Relaxed surfaces of AuSbTe (P-1)

Miller indices refer to the conventional cell with roughly a = 6.4 Å, b = 4.5 Å, c = 6.4 Å, alpha = 104.3°, beta = 99.4°, gamma = 110.6°. A slab's termination, or an adsorbate's site, needn't be the most stable one. Unless it was free, the lattice is the bulk crystal's, which may come from another functional.

A (010) slab (8 Au, 8 Sb and 8 Te atoms), relaxed in r2SCAN+rVV10:
24
Lattice="6.4231 0 0 -1.0768 6.3356 0 0 0 28.4041" pbc="T T F"
Te 0.837 3.411 7.024
Sb 4.802 0.007 7.126
Au 0.726 0.867 8.091
Au 3.31 3.9 8.179
Sb -0.681 4.702 9.031
Te 3.245 1.294 9.093
Te -0.277 1.789 11.148
Sb 2.535 4.72 11.189
Au 4.924 5.547 12.108
Au 2.191 2.264 12.264
Sb 4.593 3.081 13.158
Te 0.985 6.007 13.198
Te 4.971 0.169 15.206
Sb 1.363 3.096 15.246
Au 3.765 3.912 16.14
Au 1.032 0.63 16.297
Sb 3.421 1.456 17.215
Te -0.19 4.387 17.256
Te 2.712 4.882 19.311
Sb 0.214 1.475 19.373
Au 2.646 2.276 20.226
Au 5.231 5.309 20.313
Sb 1.154 6.169 21.278
Te 5.12 2.765 21.38
